Relaxed structures: V4Cr

One point defect at a time was put into V4Cr: V vacancy (14-fold site); Cr vacancy. The perfect cell has 35 atoms. Its lattice was held, and the atoms relaxed.

A neutral V vacancy (14-fold site) in V4Cr (R-3m), 35-atom cell, relaxed in r2SCAN (doubtful: the result may have an error that comes from the set-up or the analysis):
{"group": "R3", "cell": {"a": 10.984, "c": 12.865}, "sites": [["Cr", "3a", 0, 0, 0.9987], ["Cr", "9b", 0.0447, 0.2373, 0.6663], ["Cr", "9b", 0.1424, 0.7151, 0.0026], ["V", "3a", 0, 0, 0.2136], ["V", "3a", 0, 0, 0.6002], ["V", "3a", 0, 0, 0.804], ["V", "9b", 0.0424, 0.2185, 0.4663], ["V", "9b", 0.0477, 0.2384, 0.8607], ["V", "9b", 0.0497, 0.2437, 0.2672], ["V", "9b", 0.0501, 0.2382, 0.0638], ["V", "9b", 0.1361, 0.7124, 0.1966], ["V", "9b", 0.1435, 0.7137, 0.3964], ["V", "9b", 0.1457, 0.7169, 0.8068], ["V", "9b", 0.1484, 0.7201, 0.602]]}

A neutral V vacancy (14-fold site) in V4Cr (R-3m), 35-atom cell, relaxed in PBEsol (doubtful: the result may have an error that comes from the set-up or the analysis):
{"group": "R3", "cell": {"a": 10.919, "c": 12.735}, "sites": [["Cr", "3a", 0, 0, 0.9996], ["Cr", "9b", 0.045, 0.2373, 0.6664], ["Cr", "9b", 0.1415, 0.7148, 0.002], ["V", "3a", 0, 0, 0.2147], ["V", "3a", 0, 0, 0.5998], ["V", "3a", 0, 0, 0.803], ["V", "9b", 0.0428, 0.22, 0.4647], ["V", "9b", 0.0471, 0.2378, 0.8623], ["V", "9b", 0.0491, 0.2374, 0.0648], ["V", "9b", 0.0493, 0.2438, 0.2667], ["V", "9b", 0.1373, 0.7127, 0.1973], ["V", "9b", 0.1438, 0.7138, 0.3968], ["V", "9b", 0.145, 0.7163, 0.8058], ["V", "9b", 0.1471, 0.7193, 0.6019]]}

A neutral V vacancy (14-fold site) in V4Cr (R-3m), 35-atom cell, relaxed in r2SCAN+rVV10 (doubtful: the result may have an error that comes from the set-up or the analysis):
{"group": "R3", "cell": {"a": 10.954, "c": 12.838}, "sites": [["Cr", "3a", 0, 0, 0.9987], ["Cr", "9b", 0.0447, 0.2373, 0.6665], ["Cr", "9b", 0.1427, 0.715, 0.0026], ["V", "3a", 0, 0, 0.2139], ["V", "3a", 0, 0, 0.6004], ["V", "3a", 0, 0, 0.804], ["V", "9b", 0.0422, 0.2177, 0.4659], ["V", "9b", 0.0476, 0.2385, 0.8608], ["V", "9b", 0.0498, 0.2437, 0.2672], ["V", "9b", 0.0501, 0.2382, 0.0638], ["V", "9b", 0.1362, 0.7123, 0.1968], ["V", "9b", 0.1435, 0.7137, 0.3966], ["V", "9b", 0.1457, 0.7169, 0.8065], ["V", "9b", 0.1483, 0.7201, 0.602]]}

A neutral Cr vacancy in V4Cr (R-3m), 35-atom cell, relaxed in r2SCAN:
{"group": "R-3", "cell": {"a": 10.984, "c": 12.865}, "sites": [["Cr", "18f", 0.0479, 0.2382, 0.667], ["V", "6c", 0, 0, 0.1851], ["V", "6c", 0, 0, 0.3963], ["V", "18f", 0.0462, 0.2301, 0.0603], ["V", "18f", 0.0479, 0.244, 0.8589], ["V", "18f", 0.048, 0.237, 0.2699], ["V", "18f", 0.0486, 0.238, 0.4721]]}

A neutral Cr vacancy in V4Cr (R-3m), 35-atom cell, relaxed in PBEsol:
{"group": "R-3", "cell": {"a": 10.919, "c": 12.735}, "sites": [["Cr", "18f", 0.0477, 0.2379, 0.6671], ["V", "6c", 0, 0, 0.1864], ["V", "6c", 0, 0, 0.3964], ["V", "18f", 0.0465, 0.2306, 0.0609], ["V", "18f", 0.0479, 0.2371, 0.2694], ["V", "18f", 0.0481, 0.2441, 0.8599], ["V", "18f", 0.0484, 0.2379, 0.471]]}

A neutral Cr vacancy in V4Cr (R-3m), 35-atom cell, relaxed in r2SCAN+rVV10:
{"group": "R-3", "cell": {"a": 10.954, "c": 12.838}, "sites": [["Cr", "18f", 0.0479, 0.2382, 0.667], ["V", "6c", 0, 0, 0.185], ["V", "6c", 0, 0, 0.3962], ["V", "18f", 0.0461, 0.2297, 0.0602], ["V", "18f", 0.0479, 0.244, 0.859], ["V", "18f", 0.0479, 0.237, 0.2699], ["V", "18f", 0.0486, 0.238, 0.472]]}
